Relaxed structures from a DFT study of N on C's site at the intrinsic stacking fault on (111) in SiC (F-43m)

They can include metastable forms, forms that only their symmetry keeps from distorting, and reference structures, such as a clean host or a free molecule. Many lattices were held, and may come from another functional. Learned potentials proposed many of the starting structures, and made any amorphous part.

A periodic cell with the fault and a point defect at one site (131 C, 1 N and 132 Si atoms, charge +1), relaxed in r2SCAN:
264
Lattice="9.2362 -5.3325 0 0 10.6651 0 0 0 27.6685" pbc="T T T"
C 4.619 -2.666 1.879
C 7.698 -2.666 1.879
C 0.001 0 1.879
C 3.08 0 1.879
C 6.158 0 1.879
C 1.54 2.666 1.879
C 4.619 2.666 1.879
C 7.698 2.666 1.879
C 0.001 5.333 1.879
C 3.08 5.333 1.879
C 6.159 5.333 1.879
C 1.54 7.999 1.879
Si 6.159 -3.555 2.504
Si 1.54 -0.889 2.504
Si 4.619 -0.889 2.504
Si 7.698 -0.889 2.504
Si 0.001 1.778 2.504
Si 3.08 1.778 2.504
Si 6.158 1.778 2.504
Si 1.54 4.444 2.504
Si 4.619 4.444 2.504
Si 7.698 4.444 2.504
Si 0.001 7.11 2.504
Si 3.08 7.11 2.504
C 6.159 -3.555 4.394
C 1.54 -0.888 4.394
C 4.619 -0.888 4.395
C 7.698 -0.888 4.394
C 0.001 1.778 4.394
C 3.08 1.778 4.394
C 6.158 1.778 4.394
C 1.54 4.445 4.394
C 4.619 4.444 4.394
C 7.697 4.444 4.394
C 0.001 7.111 4.394
C 3.08 7.111 4.394
Si 7.698 -4.443 5.017
Si 3.08 -1.777 5.017
Si 6.159 -1.777 5.017
Si 1.54 0.889 5.017
Si 4.619 0.889 5.017
Si 7.698 0.889 5.016
Si 0.001 3.556 5.017
Si 3.08 3.556 5.017
Si 6.158 3.555 5.017
Si 1.54 6.223 5.017
Si 4.619 6.222 5.016
Si 0.001 8.888 5.017
C 7.698 -4.443 6.909
C 3.08 -1.776 6.909
C 6.159 -1.778 6.91
C 1.54 0.89 6.909
C 4.619 0.889 6.909
C 7.698 0.889 6.908
C 0.001 3.556 6.909
C 3.079 3.556 6.909
C 6.157 3.555 6.91
C 1.54 6.224 6.91
C 4.619 6.222 6.908
C 0 8.889 6.909
Si 4.619 -2.666 7.529
Si 7.699 -2.666 7.531
Si 0.001 0.001 7.529
Si 3.079 0.001 7.529
Si 6.159 0 7.529
Si 1.54 2.667 7.529
Si 4.617 2.666 7.531
Si 7.697 2.666 7.529
Si 0.001 5.334 7.529
Si 3.08 5.334 7.529
Si 6.157 5.333 7.529
Si 1.54 8.001 7.531
C 4.62 -2.666 9.422
C 7.7 -2.667 9.428
C 0.001 0.001 9.425
C 3.079 0 9.425
C 6.159 0 9.422
C 1.54 2.667 9.425
C 4.616 2.665 9.428
C 7.696 2.666 9.422
C 0.001 5.334 9.422
C 3.079 5.334 9.422
C 6.157 5.332 9.421
C 1.54 8.003 9.428
Si 6.158 -3.556 10.042
Si 1.54 -0.885 10.042
Si 4.621 -0.89 10.04
Si 7.699 -0.888 10.042
Si 0.004 1.776 10.042
Si 3.077 1.776 10.042
Si 6.158 1.776 10.042
Si 1.54 4.447 10.04
Si 4.618 4.445 10.042
Si 7.695 4.443 10.04
Si -0.001 7.111 10.042
Si 3.081 7.112 10.042
C 6.16 -3.557 11.934
C 4.621 -0.89 11.932
C 7.7 -0.889 11.934
C 6.157 1.776 11.934
C 1.54 4.446 11.932
C 4.617 4.443 11.934
C 7.696 4.442 11.932
C 0.001 7.112 11.934
C 3.08 7.112 11.934
C 1.541 -0.882 11.953
C 0.007 1.774 11.953
C 3.074 1.774 11.953
Si 1.541 0.889 12.538
Si 3.086 -1.779 12.559
Si 6.161 -1.779 12.561
Si 4.624 0.884 12.558
Si 7.698 0.889 12.561
Si 0.003 3.562 12.558
Si 3.078 3.561 12.558
Si 6.156 3.554 12.56
Si 9.231 3.554 12.558
Si 1.54 6.224 12.56
Si 4.619 6.221 12.561
Si 7.693 6.216 12.558
C 7.716 -4.45 14.451
C 3.076 -1.76 14.452
C 6.16 -1.779 14.453
N 1.541 0.888 14.45
C 4.601 0.883 14.451
C 7.698 0.888 14.454
C 0.015 3.542 14.451
C 3.066 3.541 14.451
C 6.157 3.553 14.453
C 1.54 6.223 14.453
C 4.619 6.221 14.454
C 0.006 8.905 14.451
Si 6.161 -3.555 15.09
Si 9.218 -3.544 15.093
Si 4.625 -0.893 15.093
Si 7.698 -0.892 15.09
Si 3.1 1.788 15.093
Si 6.156 1.778 15.09
Si 4.619 4.441 15.09
Si 7.692 4.44 15.092
Si 1.541 4.45 15.092
Si 0.003 7.111 15.09
Si 3.078 7.111 15.09
Si 1.541 9.753 15.093
C 6.162 -3.557 16.975
C 1.541 -0.877 16.961
C 4.622 -0.891 16.975
C 7.701 -0.891 16.975
C 0.012 1.77 16.961
C 3.069 1.77 16.961
C 6.156 1.775 16.975
C 1.541 4.446 16.975
C 4.617 4.441 16.975
C 7.695 4.441 16.975
C 0.002 7.112 16.975
C 3.08 7.112 16.975
Si 3.085 -1.778 17.607
Si 6.162 -1.78 17.61
Si 1.541 0.888 17.616
Si 4.621 0.883 17.607
Si 7.698 0.888 17.607
Si 0.004 3.558 17.607
Si 3.077 3.558 17.607
Si 6.156 3.553 17.61
Si 9.233 3.555 17.607
Si 1.541 6.224 17.61
Si 4.619 6.22 17.608
Si 7.696 6.216 17.607
C 7.701 -4.444 19.484
C 3.077 -1.777 19.484
C 6.159 -1.779 19.487
C 1.54 0.888 19.487
C 4.617 0.889 19.485
C 7.698 0.888 19.486
C 0.001 3.551 19.484
C 3.08 3.551 19.484
C 6.159 3.554 19.487
C 1.54 6.22 19.487
C 4.619 6.22 19.486
C 0.003 8.888 19.484
Si 4.619 -2.667 20.12
Si 7.698 -2.667 20.121
Si 3.08 -0.002 20.122
Si 6.159 -0.001 20.12
Si 1.541 2.666 20.122
Si 4.62 2.666 20.121
Si 7.698 2.665 20.12
Si 0.001 5.331 20.12
Si 3.08 5.331 20.12
Si 6.159 5.332 20.12
Si 1.54 7.997 20.121
Si 0.001 10.664 20.122
C 4.618 -2.667 22.001
C 7.698 -2.668 22.002
C 0.001 -0.001 22.002
C 3.079 -0.001 22.002
C 6.158 -0.001 22.001
C 1.54 2.665 22.002
C 4.619 2.665 22.002
C 7.699 2.665 22.001
C 0.001 5.33 22.001
C 3.08 5.33 22.001
C 6.159 5.332 22.001
C 1.54 7.998 22.002
Si 6.158 -3.556 22.633
Si 1.54 -0.89 22.634
Si 4.619 -0.89 22.633
Si 7.697 -0.89 22.633
Si 0.001 1.777 22.634
Si 3.08 1.776 22.634
Si 6.159 1.777 22.633
Si 1.54 4.443 22.633
Si 4.619 4.443 22.633
Si 7.698 4.443 22.633
Si 0.001 7.108 22.633
Si 3.08 7.108 22.633
C 6.158 -3.556 24.516
C 1.54 -0.89 24.516
C 4.619 -0.89 24.516
C 7.698 -0.89 24.516
C 0.001 1.776 24.516
C 3.08 1.776 24.516
C 6.159 1.777 24.515
C 1.54 4.443 24.516
C 4.619 4.443 24.516
C 7.698 4.443 24.516
C 0.001 7.109 24.516
C 3.08 7.109 24.516
Si 7.698 -4.445 25.146
Si 3.08 -1.779 25.146
Si 6.158 -1.779 25.146
Si 1.54 0.888 25.147
Si 4.619 0.888 25.146
Si 7.698 0.888 25.146
Si 0.001 3.554 25.146
Si 3.08 3.554 25.146
Si 6.159 3.554 25.146
Si 1.54 6.22 25.146
Si 4.619 6.22 25.146
Si 0.001 8.886 25.146
C 7.698 -4.444 27.032
C 3.08 -1.778 27.032
C 6.159 -1.778 27.032
C 1.54 0.888 27.032
C 4.619 0.888 27.032
C 7.698 0.888 27.032
C 0.001 3.554 27.032
C 3.08 3.555 27.032
C 6.159 3.554 27.032
C 1.54 6.221 27.032
C 4.619 6.221 27.032
C 0.001 8.887 27.032
Si 4.619 -2.667 27.66
Si 7.698 -2.667 27.659
Si 0.001 -0.001 27.66
Si 3.08 -0.001 27.66
Si 6.159 -0.001 27.66
Si 1.54 2.666 27.66
Si 4.619 2.666 27.659
Si 7.698 2.666 27.66
Si 0.001 5.332 27.659
Si 3.08 5.332 27.66
Si 6.159 5.332 27.66
Si 1.54 7.998 27.659

A periodic cell with the fault and a point defect at one site (131 C, 1 N and 132 Si atoms, charge +1), relaxed in r2SCAN:
264
Lattice="9.2362 -5.3325 0 0 10.6651 0 0 0 27.6685" pbc="T T T"
C 4.618 -2.667 1.878
C 7.697 -2.667 1.878
C 0.001 -0.001 1.878
C 3.079 -0.001 1.877
C 6.158 -0.001 1.878
C 1.54 2.666 1.877
C 4.619 2.666 1.877
C 7.697 2.666 1.878
C 0 5.332 1.878
C 3.079 5.332 1.878
C 6.158 5.332 1.878
C 1.54 7.998 1.878
Si 6.158 -3.556 2.505
Si 1.54 -0.89 2.505
Si 4.618 -0.889 2.505
Si 7.697 -0.889 2.505
Si 0 1.777 2.505
Si 3.079 1.777 2.505
Si 6.158 1.777 2.505
Si 1.54 4.443 2.505
Si 4.619 4.443 2.505
Si 7.697 4.443 2.505
Si 0 7.109 2.505
Si 3.079 7.109 2.505
C 6.158 -3.556 4.393
C 1.54 -0.89 4.393
C 4.618 -0.89 4.393
C 7.697 -0.89 4.393
C 0 1.777 4.393
C 3.079 1.777 4.393
C 6.158 1.777 4.393
C 1.54 4.443 4.393
C 4.618 4.443 4.393
C 7.697 4.443 4.393
C 0 7.109 4.393
C 3.079 7.109 4.393
Si 7.697 -4.445 5.019
Si 3.079 -1.778 5.019
Si 6.158 -1.778 5.018
Si 1.54 0.888 5.018
Si 4.619 0.888 5.018
Si 7.697 0.888 5.018
Si 0 3.554 5.019
Si 3.079 3.554 5.018
Si 6.158 3.554 5.019
Si 1.54 6.221 5.019
Si 4.618 6.221 5.018
Si 0 8.887 5.019
C 7.697 -4.445 6.909
C 3.079 -1.778 6.909
C 6.158 -1.779 6.908
C 1.54 0.888 6.908
C 4.619 0.888 6.908
C 7.698 0.888 6.908
C 0.001 3.554 6.909
C 3.079 3.554 6.908
C 6.158 3.554 6.909
C 1.54 6.221 6.909
C 4.619 6.221 6.908
C 0 8.886 6.909
Si 4.619 -2.667 7.532
Si 7.698 -2.667 7.531
Si 0 -0.001 7.531
Si 3.079 -0.001 7.531
Si 6.158 -0.001 7.531
Si 1.54 2.665 7.531
Si 4.619 2.665 7.531
Si 7.697 2.665 7.532
Si 0.001 5.332 7.531
Si 3.079 5.332 7.531
Si 6.158 5.331 7.531
Si 1.54 7.998 7.532
C 4.619 -2.666 9.424
C 7.698 -2.668 9.424
C 0 -0.001 9.423
C 3.079 0 9.424
C 6.158 -0.001 9.423
C 1.54 2.665 9.424
C 4.618 2.665 9.424
C 7.697 2.665 9.424
C 0.001 5.331 9.424
C 3.079 5.332 9.423
C 6.157 5.331 9.424
C 1.54 7.999 9.424
Si 6.158 -3.556 10.044
Si 1.54 -0.889 10.044
Si 4.619 -0.889 10.044
Si 7.698 -0.89 10.043
Si 0.001 1.776 10.044
Si 3.079 1.777 10.043
Si 6.157 1.776 10.044
Si 1.541 4.443 10.044
Si 4.618 4.443 10.044
Si 7.697 4.443 10.043
Si 0.001 7.109 10.044
Si 3.079 7.11 10.043
C 6.158 -3.556 11.936
C 1.54 -0.887 11.939
C 4.618 -0.887 11.939
C 7.697 -0.889 11.935
C 0.002 1.776 11.939
C 3.079 1.777 11.939
C 6.156 1.776 11.939
C 1.542 4.442 11.939
C 4.617 4.442 11.939
C 7.697 4.443 11.935
C 0.001 7.109 11.936
C 3.079 7.109 11.935
Si 7.697 -4.445 12.56
Si 6.158 -1.778 12.56
Si 1.542 0.889 12.561
Si 4.617 0.889 12.561
Si 7.698 0.888 12.56
Si -0.001 3.555 12.56
Si 3.079 3.553 12.561
Si 6.159 3.555 12.56
Si 1.54 6.221 12.56
Si 4.618 6.221 12.56
Si 0 8.887 12.56
Si 3.079 8.885 12.56
C 7.699 -4.444 14.457
C 6.157 -1.777 14.457
C 9.235 -1.777 14.456
C 1.545 0.891 14.475
C 4.613 0.891 14.475
C 7.696 0.889 14.457
C 3.079 3.548 14.475
C 6.16 3.555 14.456
C 1.54 6.219 14.457
C 4.618 6.219 14.457
C 0.002 8.888 14.457
C 3.079 8.885 14.456
Si 6.158 -3.555 15.081
Si 9.232 -3.551 15.08
Si 4.617 -0.896 15.08
Si 7.696 -0.888 15.082
Si 3.079 1.777 15.057
Si 6.163 1.782 15.08
Si 1.533 4.445 15.08
Si 4.625 4.445 15.08
Si 7.699 4.444 15.082
Si 0.001 7.11 15.081
Si 3.079 7.107 15.082
Si 1.542 9.769 15.08
C 6.158 -3.555 16.974
C 1.553 -0.877 16.973
C 4.605 -0.877 16.973
C 7.696 -0.888 16.975
C 0.018 1.782 16.973
N 3.079 1.777 16.971
C 6.14 1.782 16.973
C 1.544 4.425 16.974
C 4.614 4.425 16.974
C 7.699 4.444 16.975
C 0 7.11 16.974
C 3.079 7.108 16.975
Si 7.699 -4.445 17.607
Si 6.158 -1.776 17.607
Si 9.231 -1.775 17.611
Si 1.52 0.876 17.609
Si 4.639 0.877 17.609
Si 7.696 0.888 17.607
Si 3.079 3.578 17.609
Si 6.164 3.558 17.611
Si 1.541 6.22 17.607
Si 4.617 6.22 17.607
Si 0.001 8.889 17.607
Si 3.079 8.88 17.611
C 7.7 -4.442 19.486
C 6.155 -1.777 19.486
C 9.235 -1.777 19.488
C 1.553 0.896 19.472
C 4.606 0.896 19.472
C 7.695 0.89 19.486
C 3.079 3.54 19.472
C 6.16 3.556 19.488
C 1.539 6.218 19.486
C 4.619 6.218 19.485
C 0.004 8.888 19.486
C 3.079 8.885 19.488
Si 7.695 -2.666 20.122
Si 3.079 -0.007 20.122
Si 6.159 -0.001 20.116
Si 9.235 0.001 20.122
Si 1.534 2.669 20.122
Si 4.624 2.669 20.122
Si 7.7 2.667 20.122
Si 3.079 5.333 20.116
Si 6.16 5.333 20.122
Si 1.54 7.996 20.122
Si 4.619 7.996 20.122
Si 0 10.664 20.116
C 7.696 -2.666 22.002
C 0.005 0.002 21.995
C 3.079 0 21.998
C 6.153 0.002 21.995
C 1.54 2.665 21.998
C 4.618 2.665 21.998
C 7.698 2.666 22.001
C -0.001 5.333 22.001
C 3.079 5.327 21.995
C 6.159 5.332 22.001
C 1.54 7.997 22.001
C 4.619 7.997 22.001
Si 6.158 -3.556 22.636
Si 4.618 -0.891 22.633
Si 7.695 -0.888 22.633
Si 0 1.778 22.633
Si 3.079 1.777 22.634
Si 6.159 1.778 22.633
Si 1.539 4.443 22.633
Si 4.62 4.443 22.633
Si 7.699 4.444 22.632
Si 0.001 7.109 22.636
Si 3.079 7.107 22.632
Si 1.541 9.774 22.633
C 6.158 -3.556 24.516
C 1.54 -0.889 24.514
C 4.618 -0.889 24.514
C 7.696 -0.888 24.514
C 0.001 1.777 24.514
C 3.079 1.777 24.514
C 6.158 1.777 24.514
C 1.54 4.443 24.514
C 4.619 4.443 24.514
C 7.699 4.444 24.513
C 0 7.109 24.516
C 3.079 7.107 24.513
Si 7.698 -4.444 25.147
Si 6.157 -1.778 25.147
Si 1.54 0.888 25.147
Si 4.619 0.888 25.147
Si 7.697 0.889 25.147
Si 0 3.555 25.146
Si 3.079 3.554 25.147
Si 6.159 3.555 25.146
Si 1.54 6.22 25.147
Si 4.619 6.22 25.147
Si 0.001 8.887 25.147
Si 3.079 8.886 25.146
C 7.698 -4.445 27.031
C 6.158 -1.778 27.031
C 1.54 0.888 27.03
C 4.619 0.888 27.03
C 7.697 0.888 27.031
C 0 3.554 27.03
C 3.079 3.554 27.03
C 6.158 3.554 27.03
C 1.54 6.22 27.03
C 4.619 6.22 27.031
C 0.001 8.887 27.031
C 3.079 8.886 27.03
Si 4.619 -2.667 27.66
Si 7.697 -2.667 27.66
Si 0.001 -0.001 27.661
Si 3.079 -0.001 27.66
Si 6.158 -0.001 27.661
Si 1.54 2.665 27.66
Si 4.619 2.665 27.66
Si 7.698 2.666 27.66
Si 0 5.332 27.66
Si 3.079 5.332 27.661
Si 6.158 5.332 27.66
Si 1.54 7.998 27.66

A periodic cell with the fault and a point defect at one site (131 C, 1 N and 132 Si atoms, charge +1), relaxed in r2SCAN:
264
Lattice="9.2362 -5.3325 0 0 10.6651 0 0 0 27.6685" pbc="T T T"
C 4.619 -2.666 1.879
C 7.698 -2.666 1.88
C 0 0 1.88
C 3.079 0 1.88
C 6.158 0 1.88
C 1.54 2.666 1.88
C 4.618 2.666 1.88
C 7.697 2.666 1.879
C 0 5.333 1.879
C 3.079 5.333 1.88
C 6.158 5.333 1.879
C 1.54 7.999 1.879
Si 6.158 -3.555 2.502
Si 1.54 -0.889 2.502
Si 4.619 -0.889 2.502
Si 7.698 -0.889 2.503
Si 0 1.778 2.502
Si 3.079 1.778 2.502
Si 6.158 1.778 2.502
Si 1.54 4.444 2.502
Si 4.618 4.444 2.502
Si 7.697 4.443 2.503
Si 0 7.11 2.502
Si 3.079 7.111 2.503
C 6.158 -3.555 4.393
C 1.539 -0.889 4.395
C 4.619 -0.889 4.394
C 7.698 -0.89 4.395
C 0 1.777 4.395
C 3.079 1.778 4.394
C 6.158 1.777 4.395
C 1.54 4.444 4.394
C 4.618 4.444 4.395
C 7.696 4.443 4.395
C 0 7.11 4.393
C 3.079 7.112 4.395
Si 7.696 -4.444 5.015
Si 3.079 -1.776 5.016
Si 6.158 -1.778 5.015
Si 1.54 0.889 5.014
Si 4.618 0.889 5.014
Si 7.698 0.888 5.015
Si 0.002 3.554 5.017
Si 3.079 3.555 5.014
Si 6.156 3.554 5.016
Si 1.54 6.222 5.015
Si 4.619 6.222 5.015
Si 0 8.887 5.015
C 3.079 -1.774 6.913
C 6.159 -1.778 6.907
C 1.539 0.888 6.91
C 4.619 0.888 6.91
C 7.698 0.888 6.908
C 0.003 3.553 6.913
C 3.079 3.555 6.91
C 6.155 3.553 6.913
C 1.54 6.222 6.907
C 4.618 6.222 6.907
C 7.696 6.22 6.907
C -0.001 8.887 6.907
Si 4.619 -2.666 7.528
Si 7.697 -2.668 7.528
Si 3.079 0.004 7.527
Si 6.16 -0.002 7.527
Si 1.543 2.664 7.527
Si 4.615 2.664 7.527
Si 7.697 2.665 7.528
Si 0.001 5.333 7.528
Si 3.079 5.335 7.526
Si 6.156 5.333 7.528
Si 9.234 5.331 7.526
Si 1.538 8 7.528
C 4.618 -2.665 9.421
C 7.699 -2.668 9.421
C 3.079 0.007 9.438
C 6.159 -0.001 9.419
C 1.546 2.662 9.438
C 4.612 2.662 9.438
C 7.695 2.665 9.421
C 0.002 5.331 9.421
C 3.079 5.334 9.419
C 6.156 5.331 9.421
C 9.235 5.331 9.419
C 1.539 8 9.421
Si 6.158 -3.555 10.043
Si 9.232 -3.56 10.04
Si 4.624 -0.891 10.04
Si 7.699 -0.89 10.042
Si 3.079 1.777 10.019
Si 6.162 1.773 10.04
Si 1.541 4.449 10.04
Si 4.616 4.449 10.04
Si 7.695 4.442 10.042
Si 0 7.11 10.043
Si 3.079 7.112 10.042
Si 1.534 9.775 10.04
C 6.157 -3.556 11.931
C 1.551 -0.875 11.929
C 4.606 -0.875 11.929
C 7.697 -0.889 11.93
C 0.018 1.78 11.929
N 3.079 1.777 11.931
C 6.139 1.78 11.929
C 1.546 4.426 11.929
C 4.612 4.426 11.929
C 7.697 4.444 11.93
C 0 7.11 11.931
C 3.079 7.109 11.93
Si 6.158 -1.776 12.569
Si 9.232 -1.776 12.57
Si 1.52 0.877 12.574
Si 4.637 0.877 12.574
Si 7.695 0.887 12.569
Si 3.079 3.576 12.574
Si 6.161 3.557 12.569
Si 9.235 3.557 12.569
Si 1.542 6.22 12.569
Si 4.616 6.22 12.569
Si 7.698 6.219 12.569
Si 3.079 8.883 12.569
C 1.55 0.895 14.441
C 4.607 0.895 14.44
C 3.079 3.542 14.44
C 7.699 -4.443 14.453
C 6.155 -1.776 14.453
C 9.234 -1.777 14.453
C 7.694 0.889 14.453
C 6.16 3.556 14.453
C 1.54 6.218 14.453
C 4.618 6.218 14.453
C 0.002 8.889 14.453
C 3.079 8.885 14.453
Si 6.157 -3.555 15.09
Si 9.234 -3.551 15.089
Si 4.615 -0.893 15.089
Si 7.694 -0.888 15.092
Si 3.079 1.777 15.099
Si 6.16 1.781 15.089
Si 1.534 4.443 15.09
Si 4.623 4.443 15.089
Si 7.699 4.445 15.092
Si 0 7.11 15.09
Si 3.079 7.107 15.092
Si 1.542 9.772 15.089
C 6.158 -3.555 16.975
C 1.54 -0.886 16.973
C 4.618 -0.886 16.972
C 7.697 -0.889 16.975
C 0.002 1.776 16.973
C 3.079 1.777 16.976
C 6.155 1.776 16.972
C 1.542 4.442 16.973
C 4.616 4.442 16.973
C 7.696 4.443 16.975
C 0 7.11 16.975
C 3.079 7.11 16.975
Si 7.697 -4.444 17.607
Si 3.079 -1.777 17.607
Si 6.158 -1.778 17.607
Si 1.539 0.888 17.61
Si 4.619 0.888 17.61
Si 7.697 0.888 17.607
Si 0.001 3.554 17.607
Si 3.079 3.556 17.609
Si 6.157 3.554 17.607
Si 1.54 6.222 17.607
Si 4.618 6.221 17.607
Si 0 8.887 17.607
C 7.698 -4.444 19.487
C 3.079 -1.777 19.487
C 6.157 -1.777 19.487
C 1.54 0.889 19.488
C 4.618 0.889 19.488
C 7.697 0.889 19.487
C 0.001 3.555 19.487
C 3.079 3.555 19.488
C 6.158 3.555 19.487
C 1.54 6.221 19.487
C 4.619 6.221 19.487
C 0.001 8.888 19.487
Si 4.618 -2.667 20.12
Si 7.697 -2.666 20.12
Si 0 0 20.12
Si 3.079 0 20.121
Si 6.158 0 20.121
Si 1.54 2.666 20.121
Si 4.619 2.666 20.121
Si 7.697 2.666 20.12
Si 0 5.333 20.12
Si 3.079 5.332 20.12
Si 6.158 5.332 20.12
Si 1.54 7.999 20.12
C 4.618 -2.666 22.003
C 7.697 -2.666 22.003
C 0 0 22.003
C 3.079 0 22.003
C 6.158 0 22.003
C 1.54 2.666 22.003
C 4.618 2.666 22.003
C 7.697 2.667 22.003
C 0 5.333 22.003
C 3.079 5.333 22.003
C 6.158 5.333 22.003
C 1.54 7.999 22.003
Si 6.158 -3.555 22.633
Si 1.54 -0.889 22.633
Si 4.618 -0.889 22.633
Si 7.697 -0.889 22.633
Si 0 1.778 22.633
Si 3.079 1.778 22.633
Si 6.158 1.778 22.633
Si 1.54 4.444 22.633
Si 4.618 4.444 22.633
Si 7.697 4.444 22.633
Si 0 7.11 22.632
Si 3.079 7.11 22.633
C 6.158 -3.555 24.517
C 1.54 -0.889 24.517
C 4.618 -0.888 24.518
C 7.697 -0.889 24.517
C 0 1.778 24.518
C 3.079 1.778 24.518
C 6.158 1.778 24.518
C 1.54 4.444 24.517
C 4.618 4.444 24.517
C 7.697 4.444 24.517
C 0 7.11 24.517
C 3.079 7.11 24.518
Si 7.697 -4.444 25.146
Si 3.079 -1.777 25.145
Si 6.158 -1.777 25.145
Si 1.54 0.889 25.145
Si 4.618 0.889 25.146
Si 7.697 0.889 25.145
Si 0 3.555 25.146
Si 3.079 3.556 25.146
Si 6.158 3.555 25.145
Si 1.54 6.222 25.146
Si 4.618 6.222 25.145
Si 0 8.888 25.145
C 7.697 -4.444 27.033
C 3.079 -1.777 27.033
C 6.158 -1.777 27.033
C 1.54 0.889 27.033
C 4.618 0.889 27.033
C 7.697 0.889 27.033
C 0 3.555 27.033
C 3.079 3.555 27.033
C 6.158 3.555 27.033
C 1.54 6.222 27.033
C 4.619 6.222 27.033
C 0 8.888 27.033
Si 4.619 -2.666 27.658
Si 7.697 -2.666 27.658
Si 0 0 27.658
Si 3.079 0 27.658
Si 6.158 0 27.659
Si 1.54 2.667 27.658
Si 4.618 2.667 27.658
Si 7.697 2.667 27.658
Si 0 5.333 27.658
Si 3.079 5.333 27.659
Si 6.158 5.333 27.658
Si 1.54 7.999 27.658
